Relaxed structures from a DFT study of Sb on In's site in InAl7N8 (Cm)

They can include metastable forms and reference structures, such as a clean host or a free molecule. Learned potentials proposed many of the starting structures, and made any amorphous part.

A periodic cell (Al28In3N32Sb, charge +2), relaxed in r2SCAN:
64
Lattice="-5.0701 6.3149 5.4776 5.0701 6.3149 -5.4776 -5.1002 6.3149 -5.4806" pbc="T T T"
Al -0.012 11.041 -8.157
N -0.732 9.485 -7.456
Al -2.618 9.479 -7.311
Al -2.524 12.629 -7.304
N -0.596 12.63 -7.298
Al -2.617 15.781 -7.311
N -3.096 6.317 -5.468
N 1.931 6.315 -5.451
Sb 5.065 6.309 -5.473
Al -5.098 9.514 -5.474
N -3.166 9.473 -5.454
In -0.009 9.48 -5.488
N 2.112 9.466 -5.464
In -5.093 12.629 -5.486
N -2.982 12.629 -5.477
Al -5.097 15.749 -5.473
N -3.165 15.786 -5.454
Al -0.026 6.315 -5.447
Al -0.026 12.629 -5.436
N -0.682 7.776 -4.484
N -5.724 7.934 -4.512
Al -2.541 7.936 -4.501
Al 2.486 7.896 -4.521
N -5.751 10.926 -4.463
Al -2.548 11.062 -4.525
Al -2.549 14.195 -4.526
N -5.751 14.334 -4.464
N -5.725 17.325 -4.509
N -0.668 11.17 -4.45
N -3.185 4.717 -2.713
Al -0.022 4.764 -2.731
N 1.901 4.753 -2.722
Al -5.082 7.902 -2.681
N -3.185 7.914 -2.714
Al -0.021 7.866 -2.73
N 1.902 7.877 -2.722
Al -5.1 11.031 -2.723
N -3.178 11.04 -2.71
Al 0.007 11.023 -2.739
Al -5.1 14.229 -2.723
N -3.178 14.219 -2.711
N -0.716 6.315 -1.961
N -5.801 9.459 -1.979
Al -7.581 12.629 -1.873
N -0.679 12.631 -1.875
Al -2.502 3.153 -1.821
N -0.579 3.16 -1.818
Al -2.598 6.315 -1.82
Al -2.5 9.477 -1.82
N -0.577 9.47 -1.817
N -5.678 12.63 -1.805
Al -2.657 12.63 -1.826
N -3.148 6.315 0.028
In -5.079 9.464 -0.011
N -2.958 9.479 0.013
Al -2.53 4.737 0.95
N -5.739 7.774 1.026
Al -2.53 7.893 0.95
Al -7.615 11.01 0.976
Al -2.585 11.05 0.956
N -5.754 11.169 0.993
Al -5.063 7.922 2.736
N -3.168 4.753 2.769
N -3.168 7.876 2.769

A periodic cell (Al28In3N32Sb), relaxed in r2SCAN:
64
Lattice="-5.0701 6.3149 5.4776 5.0701 6.3149 -5.4776 -5.1002 6.3149 -5.4806" pbc="T T T"
Al -0.036 11.047 -8.206
N -0.729 9.477 -7.461
Al -2.617 9.458 -7.301
Al -2.509 12.629 -7.286
N -0.588 12.63 -7.289
Al -2.617 15.801 -7.301
N -2.361 6.315 -5.477
N 1.821 6.315 -5.45
In 0.017 9.511 -5.508
N 2.119 9.481 -5.477
In -5.094 12.63 -5.471
N -2.983 12.63 -5.461
Al -0.274 6.316 -5.433
Al -5.12 9.449 -5.449
N -3.163 9.448 -5.444
Al -0.021 12.629 -5.439
Al -5.12 15.81 -5.449
N -3.162 15.811 -5.443
N -5.831 7.938 -4.491
Al -2.439 7.903 -4.515
Al 2.43 7.869 -4.531
N -5.749 10.912 -4.483
Al -2.543 11.048 -4.525
N -0.666 11.178 -4.461
Al -2.543 14.212 -4.525
N -5.748 14.347 -4.482
N -5.831 17.321 -4.491
N -0.567 7.885 -4.405
Al -5.077 11.019 -2.754
Al -5.077 14.24 -2.753
N -3.186 4.725 -2.734
Al 0.018 4.738 -2.683
N 1.92 4.751 -2.681
Al -5.105 7.897 -2.728
N -3.186 7.905 -2.734
Al 0.019 7.892 -2.683
N 1.921 7.878 -2.68
N -3.177 11.01 -2.726
Al -0.026 11.068 -2.721
N -3.177 14.25 -2.726
N -0.708 6.315 -1.955
N -5.799 9.467 -1.983
N -5.581 12.629 -1.93
N -0.826 12.63 -1.929
N -0.572 3.142 -1.798
Al -2.493 3.163 -1.83
Al -2.599 6.314 -1.836
Al -2.493 9.467 -1.83
N -0.573 9.488 -1.798
Al -7.497 12.63 -1.848
Al -2.727 12.63 -1.806
N -3.139 6.316 0.024
In -5.053 9.433 -0.029
N -2.951 9.464 0.001
Sb -10.106 12.629 -0.043
Al -2.64 11.076 0.946
Al -2.527 4.732 0.957
N -5.735 7.766 1.016
Al -2.526 7.898 0.958
Al -7.509 11.041 0.963
N -5.637 11.061 1.071
N -3.174 4.77 2.77
Al -5.097 7.877 2.757
N -3.174 7.86 2.771

A periodic cell (Al28In3N32Sb, charge -2), relaxed in r2SCAN:
64
Lattice="-5.0701 6.3149 5.4776 5.0701 6.3149 -5.4776 -5.1002 6.3149 -5.4806" pbc="T T T"
Al -0.084 11.043 -8.241
N -0.718 9.456 -7.425
Al -2.602 9.478 -7.319
Al -2.52 12.629 -7.276
Al -2.629 15.798 -7.292
N -0.599 12.621 -7.242
Sb -4.831 6.532 -5.658
Al -5.084 9.305 -5.496
In 0.011 9.509 -5.49
N 2.104 9.454 -5.475
In -5.092 12.585 -5.47
Al -0.298 6.322 -5.443
N 1.763 6.302 -5.447
N -3.101 9.509 -5.447
N -2.977 12.648 -5.445
N -3.165 15.808 -5.444
Al -5.154 15.88 -5.411
Al 2.431 7.834 -4.516
Al -2.444 7.941 -4.542
N -5.736 10.844 -4.52
Al -2.529 11.071 -4.514
Al -2.539 14.224 -4.5
N -5.734 14.315 -4.52
N -5.886 7.919 -4.407
N -0.574 7.886 -4.375
N -0.653 11.176 -4.441
N -5.946 17.171 -4.378
N -3.204 7.904 -2.751
Al -5.093 10.984 -2.781
Al -5.093 14.241 -2.776
N -3.219 4.739 -2.736
Al -0.031 4.75 -2.69
N 1.861 4.769 -2.658
Al -5.137 7.87 -2.721
Al -0.004 7.899 -2.653
N 1.887 7.876 -2.658
N -3.203 11.002 -2.734
Al -0.044 11.072 -2.683
N -3.2 14.248 -2.716
N -5.815 9.457 -1.965
N -5.58 12.611 -1.981
N -0.872 12.586 -1.976
N -0.737 6.325 -1.946
Al -7.487 12.664 -1.905
Al -2.52 3.173 -1.838
N -0.629 3.186 -1.822
Al -2.623 6.313 -1.844
Al -2.517 9.471 -1.837
N -0.597 9.487 -1.788
Al -2.73 12.614 -1.793
N -7.388 12.682 -0.057
N -3.136 6.304 0.022
In -5.1 9.438 0.005
N -3.01 9.457 -0.035
Al -5.09 6.321 0.077
Al -2.511 4.702 0.939
Al -2.509 7.919 0.916
Al -7.61 11.098 0.924
Al -2.622 11.059 0.957
N -5.729 7.767 1.07
N -5.705 11.084 1.071
N -3.13 7.897 2.702
N -3.173 4.767 2.757
Al -5.074 7.864 2.873

A periodic cell (Al28In3N32Sb, charge -2, atomic moments summing to 1 μB), relaxed in r2SCAN:
64
Lattice="-5.0701 6.3149 5.4776 5.0701 6.3149 -5.4776 -5.1002 6.3149 -5.4806" pbc="T T T"
Al -0.05 11.079 -8.25
N -0.734 9.489 -7.462
Al -2.62 9.466 -7.308
Al -2.526 12.63 -7.281
N -0.607 12.63 -7.26
Al -2.621 15.794 -7.307
Sb -4.788 6.318 -5.471
N 1.766 6.315 -5.451
Al -5.122 9.365 -5.453
In -0.021 9.514 -5.499
N 2.072 9.477 -5.488
In -5.1 12.629 -5.465
Al -5.124 15.894 -5.453
Al -0.279 6.314 -5.445
N -3.141 9.472 -5.444
N -2.986 12.631 -5.448
Al -0.028 12.629 -5.415
N -3.144 15.787 -5.444
Al -2.49 7.876 -4.534
Al 2.413 7.865 -4.531
N -5.922 7.98 -4.45
N -5.747 10.89 -4.516
Al -2.538 11.052 -4.508
Al -2.537 14.209 -4.508
N -5.747 14.369 -4.516
N -5.922 17.281 -4.45
N -0.595 7.885 -4.395
N -0.661 11.18 -4.431
Al -5.121 7.866 -2.773
Al -5.097 11.003 -2.776
Al -5.095 14.256 -2.776
N -3.185 4.717 -2.719
Al -0.014 4.732 -2.673
N 1.881 4.758 -2.666
N -3.186 7.913 -2.718
Al -0.014 7.898 -2.674
N 1.88 7.872 -2.665
N -3.204 11.002 -2.729
N -3.202 14.256 -2.727
Al -0.03 11.104 -2.648
N -5.805 9.456 -1.982
N -5.584 12.63 -1.991
N -0.883 12.629 -1.954
N -0.726 6.315 -1.946
Al -7.513 12.63 -1.881
N -0.597 3.143 -1.797
Al -2.509 3.157 -1.826
Al -2.615 6.315 -1.84
Al -2.51 9.473 -1.826
N -0.598 9.486 -1.797
Al -2.727 12.628 -1.8
N -7.318 12.63 -0.057
N -3.143 6.314 0.022
In -5.093 9.43 -0.02
N -2.999 9.467 -0.01
Al -2.526 4.712 0.935
Al -2.526 7.917 0.934
Al -7.56 11.068 0.942
Al -2.658 11.079 0.946
N -5.731 7.764 1.048
N -5.665 11.06 1.085
N -3.16 4.754 2.736
N -3.16 7.877 2.735
Al -5.1 7.839 2.831

A periodic cell (Al28In3N32Sb, charge -4), relaxed in r2SCAN:
64
Lattice="-5.0701 6.3149 5.4776 5.0701 6.3149 -5.4776 -5.1002 6.3149 -5.4806" pbc="T T T"
Al -0.041 11.095 -8.277
N -0.73 9.491 -7.454
Al -2.61 9.48 -7.316
Al -2.52 12.63 -7.275
Al -2.61 15.78 -7.316
N -0.599 12.63 -7.246
Sb -4.553 6.318 -5.466
N 1.716 6.315 -5.456
In -0.043 9.498 -5.492
N 2.046 9.458 -5.493
Al -0.291 6.314 -5.438
Al -5.102 9.278 -5.445
N -3.106 9.505 -5.449
In -5.082 12.629 -5.448
N -2.967 12.631 -5.436
N -3.108 15.758 -5.45
Al -5.104 15.978 -5.444
N -5.739 10.872 -4.552
N -5.739 14.384 -4.552
Al -2.539 7.856 -4.546
Al 2.415 7.853 -4.525
Al -2.511 11.059 -4.488
Al -2.512 14.202 -4.487
N -0.616 7.879 -4.363
N -5.979 8.031 -4.39
N -0.637 11.171 -4.434
N -5.98 17.222 -4.387
Al -5.11 7.848 -2.8
Al -5.112 10.984 -2.804
Al -5.112 14.275 -2.804
N -3.167 4.708 -2.679
N -3.166 7.923 -2.678
N -3.236 10.981 -2.736
N -3.236 14.279 -2.735
Al -0.033 4.721 -2.649
N 1.853 4.772 -2.648
Al -0.033 7.909 -2.649
N 1.853 7.859 -2.648
Al -0.031 11.149 -2.6
N -5.578 12.629 -2.058
N -0.989 12.63 -2.099
N -5.801 9.453 -1.978
N -0.727 6.315 -1.926
Al -7.527 12.63 -1.921
Al -2.511 3.142 -1.816
N -0.6 3.127 -1.785
Al -2.611 6.315 -1.824
Al -2.51 9.489 -1.816
N -0.599 9.504 -1.785
Al -2.756 12.63 -1.822
N -7.249 12.629 -0.121
N -3.129 6.315 0.034
In -5.113 9.447 -0.016
N -3.024 9.486 -0.016
Al -5.085 6.315 0.075
Al -2.517 4.683 0.916
Al -2.517 7.947 0.916
Al -7.608 11.088 0.932
N -5.707 7.774 1.044
Al -2.654 11.09 0.953
N -5.686 11.065 1.115
N -3.146 4.729 2.705
N -3.146 7.901 2.705
Al -5.1 7.797 2.878

A periodic cell (Al28In3N32Sb, charge -3, atomic moments summing to 0.5 μB), relaxed in r2SCAN:
64
Lattice="-5.0701 6.3149 5.4776 5.0701 6.3149 -5.4776 -5.1002 6.3149 -5.4806" pbc="T T T"
Al -0.07 11.064 -8.259
N -0.72 9.471 -7.436
Al -2.603 9.48 -7.319
Al -2.527 12.632 -7.276
Al -2.625 15.794 -7.304
N -0.605 12.625 -7.245
Sb -4.666 6.464 -5.578
Al -5.083 9.274 -5.473
In -0.027 9.509 -5.481
N 2.065 9.463 -5.488
In -5.091 12.597 -5.46
Al -0.278 6.315 -5.442
N 1.746 6.305 -5.449
N -3.092 9.519 -5.45
N -2.977 12.645 -5.442
N -3.143 15.792 -5.444
Al -5.136 15.922 -5.428
Al -2.502 7.895 -4.558
Al 2.405 7.849 -4.522
N -5.733 10.843 -4.534
Al -2.519 11.071 -4.506
Al -2.529 14.219 -4.499
N -5.732 14.344 -4.534
N -0.601 7.882 -4.374
N -5.952 7.959 -4.405
N -0.645 11.185 -4.424
N -5.972 17.189 -4.385
Al -5.133 7.863 -2.761
Al -5.098 10.985 -2.791
Al -5.098 14.255 -2.786
N -3.201 4.725 -2.722
Al -0.033 4.733 -2.671
N 1.857 4.771 -2.652
N -3.192 7.916 -2.722
Al -0.024 7.902 -2.655
N 1.865 7.872 -2.651
N -3.211 10.999 -2.738
N -3.21 14.258 -2.728
Al -0.029 11.111 -2.636
N -5.811 9.455 -1.969
N -5.577 12.618 -2.016
N -0.914 12.612 -1.979
N -0.736 6.318 -1.937
Al -7.508 12.647 -1.908
Al -2.518 3.159 -1.829
N -0.616 3.155 -1.802
Al -2.622 6.315 -1.844
Al -2.516 9.48 -1.83
N -0.6 9.495 -1.788
Al -2.74 12.624 -1.797
N -7.286 12.648 -0.087
N -3.134 6.309 0.019
In -5.11 9.435 0
N -3.023 9.463 -0.031
Al -5.088 6.321 0.076
Al -2.512 4.693 0.925
Al -2.509 7.93 0.913
Al -7.608 11.101 0.92
Al -2.648 11.065 0.955
N -5.721 7.765 1.073
N -5.694 11.07 1.09
N -3.153 4.75 2.726
N -3.127 7.901 2.699
Al -5.073 7.831 2.888

A periodic cell (Al28In3N32Sb, charge -1, atomic moments summing to 0.5 μB), relaxed in r2SCAN:
64
Lattice="-5.0701 6.3149 5.4776 5.0701 6.3149 -5.4776 -5.1002 6.3149 -5.4806" pbc="T T T"
Al -0.047 11.065 -8.192
N -0.729 9.486 -7.442
Al -2.615 9.464 -7.291
Al -2.512 12.635 -7.274
N -0.591 12.637 -7.256
Al -2.611 15.801 -7.304
In 0.012 9.516 -5.487
N 2.11 9.479 -5.482
In -5.093 12.647 -5.463
Al -5.099 15.904 -5.461
Al -0.276 6.317 -5.433
N 1.796 6.32 -5.448
Al -5.121 9.394 -5.436
N -3.149 9.461 -5.438
N -2.98 12.631 -5.447
N -3.129 15.791 -5.441
N -5.86 7.942 -4.453
Al -2.47 7.892 -4.53
Al 2.45 7.864 -4.526
N -5.736 10.909 -4.5
Al -2.534 11.051 -4.512
Al -2.531 14.211 -4.518
N -5.733 14.39 -4.502
N -0.587 7.882 -4.401
N -0.654 11.182 -4.431
N -5.856 17.353 -4.429
Al -5.083 11.018 -2.763
Al -5.085 14.262 -2.764
N -3.189 4.729 -2.736
Al 0.012 4.738 -2.669
N 1.908 4.758 -2.661
Al -5.122 7.891 -2.741
N -3.195 7.905 -2.735
Al 0.004 7.893 -2.681
N 1.904 7.877 -2.668
N -3.188 11.012 -2.723
Al -0.013 11.085 -2.661
N -3.191 14.26 -2.731
N -5.795 9.472 -1.977
N -5.582 12.639 -1.953
N -0.869 12.663 -1.982
N -0.714 6.315 -1.948
Al -7.496 12.625 -1.866
N -0.581 3.148 -1.794
Al -2.499 3.162 -1.829
Al -2.603 6.321 -1.84
Al -2.5 9.47 -1.83
N -0.594 9.476 -1.805
Al -2.739 12.641 -1.803
Sb -10.002 12.558 -0.152
N -3.128 6.324 0.023
In -5.052 9.441 -0.028
N -2.955 9.483 0.004
N -7.394 12.619 -0.016
Al -5.083 6.315 0.061
Al -2.513 4.726 0.941
Al -2.511 7.918 0.947
N -5.723 7.775 1.022
Al -7.513 11.034 0.951
Al -2.632 11.097 0.962
N -5.638 11.062 1.085
N -3.148 4.762 2.74
Al -5.098 7.883 2.774
N -3.165 7.87 2.758

A periodic cell (Al28In3N32Sb, charge +1, atomic moments summing to 0.7 μB), relaxed in r2SCAN:
64
Lattice="-5.0701 6.3149 5.4776 5.0701 6.3149 -5.4776 -5.1002 6.3149 -5.4806" pbc="T T T"
Al -0.02 11.046 -8.184
N -0.739 9.484 -7.464
Al -2.626 9.47 -7.312
Al -2.518 12.63 -7.302
N -0.594 12.63 -7.299
Al -2.626 15.789 -7.312
N 1.911 6.315 -5.461
Al -5.109 9.478 -5.466
N -3.165 9.465 -5.454
In 0.004 9.478 -5.507
N 2.118 9.465 -5.47
N -2.985 12.629 -5.476
Al -5.108 15.782 -5.467
N -3.165 15.794 -5.453
N -2.889 6.314 -5.421
Al -0.04 6.315 -5.444
Al -0.031 12.629 -5.446
N -0.642 7.795 -4.471
N -5.746 7.927 -4.497
Al -2.506 7.929 -4.496
Al 2.497 7.884 -4.528
N -5.757 10.922 -4.478
Al -2.552 11.055 -4.532
N -0.67 11.158 -4.482
Al -2.552 14.203 -4.532
N -5.757 14.338 -4.478
N -5.743 17.336 -4.502
Al -0.021 11.047 -2.751
N -3.184 4.715 -2.712
Al -0.009 4.755 -2.721
N 1.907 4.754 -2.718
Al -5.09 7.899 -2.705
N -3.184 7.914 -2.712
Al -0.009 7.874 -2.722
N 1.907 7.875 -2.717
Al -5.111 11.025 -2.737
N -3.204 11.021 -2.727
Al -5.111 14.234 -2.738
N -3.204 14.238 -2.727
N -0.714 6.315 -1.965
N -5.81 9.461 -1.984
N -0.812 12.628 -2.015
Al -2.697 12.629 -1.851
Al -2.501 3.151 -1.827
N -0.579 3.153 -1.822
Al -2.598 6.314 -1.826
Al -2.501 9.478 -1.827
N -0.58 9.476 -1.822
Al -7.572 12.63 -1.841
N -5.663 12.63 -1.824
N -3.15 6.315 0.023
In 0.005 6.315 -0.005
In -5.066 9.466 -0.028
N -2.951 9.48 0.007
Al -2.535 4.735 0.949
Al -2.534 7.895 0.949
Al -2.571 11.061 0.949
N -5.74 7.785 0.996
Al -7.576 11.015 0.982
N -5.711 11.15 1.007
Al -5.091 7.895 2.728
N -3.178 4.762 2.765
N -3.178 7.868 2.765
Sb -5.01 6.32 5.384

A periodic cell (Al28In3N32Sb), relaxed in r2SCAN:
64
Lattice="-5.0701 6.3149 5.4776 5.0701 6.3149 -5.4776 -5.1002 6.3149 -5.4806" pbc="T T T"
Al -0.019 11.095 -8.231
N -0.742 9.518 -7.504
Al -2.628 9.475 -7.312
Al -2.519 12.637 -7.281
N -0.597 12.641 -7.267
Al -2.628 15.792 -7.283
N 1.854 6.335 -5.45
In -0.026 9.484 -5.534
N 2.079 9.48 -5.463
In -5.099 12.644 -5.468
N -2.987 12.626 -5.453
Al -5.102 15.843 -5.467
Al -0.116 6.303 -5.429
Al -5.13 9.441 -5.429
N -3.16 9.461 -5.443
Al -0.031 12.63 -5.422
N -3.161 15.784 -5.433
N -5.682 17.469 -4.584
N -0.639 7.815 -4.451
Al -2.509 7.885 -4.508
Al 2.434 7.9 -4.489
N -5.767 10.935 -4.471
Al -2.557 11.047 -4.514
N -0.674 11.15 -4.483
Al -2.545 14.202 -4.509
N -5.745 14.377 -4.487
N -5.886 8.013 -4.363
N -3.186 4.72 -2.702
Al 0.003 4.746 -2.695
N 1.924 4.768 -2.712
Al -5.127 7.923 -2.674
N -3.202 7.909 -2.709
Al -0.026 7.877 -2.7
N 1.869 7.878 -2.667
Al -5.123 11.024 -2.727
N -3.229 11.007 -2.72
Al -0.044 11.039 -2.744
N -3.203 14.241 -2.71
Al -5.104 14.254 -2.747
N -0.863 12.549 -2.012
N -0.722 6.31 -1.95
N -5.811 9.488 -1.917
Al -2.512 3.16 -1.81
N -0.595 3.156 -1.797
Al -2.608 6.314 -1.818
Al -2.508 9.478 -1.825
N -0.591 9.471 -1.817
Al -7.556 12.624 -1.822
N -5.644 12.647 -1.85
Al -2.713 12.615 -1.831
Sb 0.094 0.244 -0.137
N -3.147 6.328 0.038
In -5.035 9.455 0.022
N -2.92 9.504 0.019
N -7.824 12.562 0.048
Al -2.537 11.116 0.934
Al -2.546 4.735 0.961
N -5.732 7.777 1.037
Al -2.521 7.913 0.959
Al -7.561 11.01 0.991
N -5.687 11.118 1.054
N -3.19 4.758 2.778
Al -5.096 7.851 2.799
N -3.164 7.868 2.764

A periodic cell (Al56In7N64Sb, charge +2), relaxed in r2SCAN:
128
Lattice="-10.1702 -6.3149 -0.003 10.1702 -6.3149 0.003 0.0301 -6.3149 10.9582" pbc="T T T"
In -5.079 -9.462 -0.003
N -2.956 -9.476 0.013
N 1.925 -9.475 0.027
Al -0.003 -9.435 0.007
N -8.189 -6.315 0.01
Al -5.086 -6.315 0.034
N -3.149 -6.315 0.028
In 0.01 -6.315 0.003
N 2.123 -6.315 0.009
Al 5.04 -6.315 0.037
N 7.025 -6.315 0.032
Sb 10.151 -6.316 0.01
N -2.956 -3.154 0.013
Al -0.003 -3.193 0.006
N 1.926 -3.155 0.026
Al -2.598 -11.049 0.961
N -0.633 -11.015 0.966
Al 2.548 -11.012 0.983
N -0.655 -8.021 1.017
Al -7.623 -7.933 0.979
Al -2.536 -7.893 0.962
Al 2.556 -7.885 0.965
Al 7.573 -7.896 0.964
N -5.768 -7.765 1.003
N 4.436 -7.787 1.017
N -5.767 -4.864 1.004
N 4.436 -4.843 1.017
Al -2.535 -4.736 0.962
Al 2.556 -4.745 0.964
N -0.655 -4.607 1.016
N -0.634 -1.614 0.966
Al 0.005 -14.221 2.8
N -3.172 -11.069 2.761
Al 5.071 -11.072 2.759
Al 0.005 -11.038 2.8
N 1.9 -11.035 2.765
N -8.271 -7.91 2.762
Al -5.099 -7.872 2.756
N -3.184 -7.875 2.759
Al -0.002 -7.907 2.76
N 1.909 -7.912 2.765
Al 5.072 -7.877 2.766
N 6.999 -7.875 2.764
N -3.184 -4.754 2.758
Al 5.072 -4.753 2.766
Al -0.001 -4.721 2.76
N 1.91 -4.718 2.765
N -0.715 -9.479 3.503
N -5.798 -6.315 3.52
N 4.378 -6.315 3.526
N -0.715 -3.151 3.503
Al -2.502 -12.63 3.663
N -0.575 -12.63 3.658
Al 2.494 -12.63 3.666
Al -7.575 -9.481 3.661
N -5.657 -9.47 3.661
Al -2.609 -9.467 3.655
Al 2.595 -9.464 3.664
N 4.513 -9.475 3.664
Al 7.562 -9.478 3.657
Al -2.5 -6.314 3.653
N -0.574 -6.314 3.664
Al 2.49 -6.315 3.657
In -5.065 -12.63 5.479
N -2.953 -12.63 5.486
Al -0.009 -12.63 5.527
N 1.939 -12.63 5.506
N -8.048 -9.473 5.485
Al -5.094 -9.471 5.516
N -3.139 -9.471 5.505
In 0.01 -9.466 5.474
N 2.122 -9.472 5.487
Al 5.077 -9.473 5.519
N 7.031 -9.473 5.508
In -5.067 -6.315 5.475
N -2.954 -6.315 5.483
Al -0.006 -6.314 5.514
N 1.941 -6.315 5.509
In 0.01 -3.163 5.474
Al -2.525 -14.206 6.435
Al 2.563 -14.21 6.435
Al -2.526 -11.053 6.435
Al 7.639 -11.054 6.432
Al -7.604 -11.049 6.423
Al 2.563 -11.05 6.434
Al -2.531 -7.89 6.429
Al 2.567 -7.896 6.426
N -0.645 -14.101 6.493
N -0.646 -11.158 6.493
N -5.73 -10.938 6.496
N 4.442 -10.938 6.496
N -5.729 -8.007 6.493
N 4.44 -8.006 6.499
N -0.649 -7.769 6.512
N -0.649 -4.861 6.511
Al 0.028 -17.34 8.22
N -3.164 -14.224 8.247
Al 0.013 -14.181 8.23
N 1.925 -14.192 8.246
N -8.248 -11.068 8.247
Al 0.013 -11.078 8.229
N 1.925 -11.069 8.245
Al -5.078 -11.032 8.234
N -3.164 -11.035 8.247
Al 5.091 -11.032 8.234
Al -5.08 -7.913 8.231
N -3.151 -7.908 8.248
Al 0.029 -7.919 8.22
N 1.923 -7.877 8.25
Al 5.092 -7.913 8.238
N 7.02 -11.037 8.251
N -0.689 -12.63 9.009
N -5.771 -9.472 9.004
N 4.399 -9.473 9.007
Al -2.482 -15.78 9.131
N -0.556 -15.789 9.146
Al 2.518 -15.778 9.128
Al -7.558 -12.63 9.087
Al -2.576 -12.63 9.13
Al 2.613 -12.63 9.132
N 4.54 -12.63 9.146
Al 7.529 -12.63 9.137
Al -2.482 -9.479 9.131
N -0.555 -9.471 9.145
Al 2.518 -9.482 9.128
N -0.655 -6.315 9.101
N -5.662 -12.63 9.16
In -5.048 -9.482 10.955

A periodic cell (Al56In7N64Sb), relaxed in r2SCAN:
128
Lattice="-10.1702 -6.3149 -0.003 10.1702 -6.3149 0.003 0.0301 -6.3149 10.9582" pbc="T T T"
N -2.966 -9.486 0.004
Al -0.043 -9.482 0.033
N 1.908 -9.492 0.036
N -7.47 -6.314 -0.002
Al -5.352 -6.315 0.044
N -3.202 -6.315 0.032
In -0.032 -6.315 0.005
N 2.088 -6.315 0.012
Al 5.001 -6.315 0.045
N 6.945 -6.315 0.031
N -2.966 -3.144 0.004
Al -0.043 -3.147 0.033
N 1.908 -3.138 0.036
Al -2.607 -11.066 0.955
N -0.72 -11.013 0.988
Al 2.642 -11.04 0.967
N -0.684 -8.025 1.016
Al -7.529 -7.903 0.964
Al -2.584 -7.883 0.952
Al 2.519 -7.898 0.959
Al 7.562 -7.88 0.959
N 4.395 -7.781 1.023
N 4.395 -4.849 1.023
Al -2.584 -4.747 0.953
Al 2.52 -4.731 0.959
N -0.684 -4.605 1.016
N -0.722 -1.617 0.989
N -5.656 -7.872 1.076
N -5.656 -4.757 1.076
N 1.9 -11.041 2.748
N -8.271 -7.904 2.745
N -3.203 -11.071 2.768
Al -0.012 -11.05 2.756
Al 5.111 -11.055 2.795
Al -5.06 -7.889 2.792
N -3.156 -7.877 2.791
Al -0.025 -7.917 2.755
N 1.889 -7.915 2.768
Al 5.048 -7.878 2.766
N 6.967 -7.873 2.771
Al 10.158 -7.894 2.759
N -3.156 -4.752 2.791
Al 5.048 -4.752 2.766
Al -0.026 -4.713 2.755
N 1.889 -4.714 2.768
N -0.713 -9.492 3.509
N -5.79 -6.315 3.524
N 4.355 -6.315 3.529
N -0.713 -3.138 3.51
Al 2.492 -12.63 3.648
Al -2.512 -12.63 3.656
N -0.586 -12.629 3.664
Al -7.588 -9.469 3.653
N -5.668 -9.476 3.683
Al -2.601 -9.48 3.655
Al 2.582 -9.476 3.656
N 4.502 -9.469 3.686
Al 7.569 -9.465 3.659
Al -2.49 -6.314 3.669
N -0.573 -6.315 3.669
Al 2.468 -6.315 3.655
N -2.963 -12.63 5.487
Al -0.016 -12.629 5.517
N 1.933 -12.63 5.502
In 5.092 -12.63 5.488
N -8.057 -9.474 5.483
Al -5.103 -9.473 5.517
N -3.146 -9.472 5.508
In 0.005 -9.468 5.475
N 2.113 -9.471 5.486
Al 5.067 -9.472 5.52
N 7.024 -9.472 5.511
N -2.965 -6.314 5.497
Al -0.017 -6.314 5.519
N 1.93 -6.315 5.509
In 5.093 -6.315 5.482
In 0.005 -3.162 5.475
Al -2.526 -14.206 6.436
Al 2.542 -14.212 6.437
Al -2.526 -11.053 6.436
Al 7.629 -11.053 6.446
Al -7.618 -11.05 6.434
Al 2.543 -11.047 6.437
Al -2.541 -7.891 6.442
Al 2.552 -7.895 6.437
N -0.648 -14.097 6.492
N -0.649 -11.162 6.492
N -5.741 -10.932 6.484
N 4.421 -10.937 6.494
N -5.75 -8.007 6.49
N 4.429 -8.013 6.487
N -0.659 -7.776 6.503
N -0.66 -4.854 6.504
N -3.152 -14.242 8.237
Al -0.013 -14.188 8.241
N 1.904 -14.196 8.248
Al 5.057 -14.233 8.235
N -8.267 -11.084 8.246
Al -0.013 -11.071 8.241
N 1.903 -11.063 8.248
Al 10.161 -11.069 8.243
Al -5.06 -11.027 8.212
N -3.152 -11.018 8.237
Al 5.057 -11.027 8.235
N 6.971 -11.029 8.246
N -3.2 -7.915 8.243
Al -0.009 -7.875 8.241
N 1.903 -7.86 8.248
Al 5.11 -7.918 8.215
N -5.571 -12.63 9.041
N -0.72 -12.63 9.005
N -5.8 -9.484 8.994
N 4.37 -9.461 8.998
N -0.797 -6.314 9.039
Al -2.488 -15.793 9.133
N -0.567 -15.797 9.146
Al 2.483 -15.8 9.138
Al -7.483 -12.63 9.109
Al 2.578 -12.629 9.137
N 4.501 -12.63 9.144
Al 7.49 -12.63 9.14
Al -2.488 -9.466 9.132
N -0.567 -9.462 9.146
Al 2.484 -9.46 9.138
Al -2.629 -12.63 9.153
In 5.13 -15.76 10.937
Sb -10.062 -12.632 10.918
In 5.13 -9.499 10.938
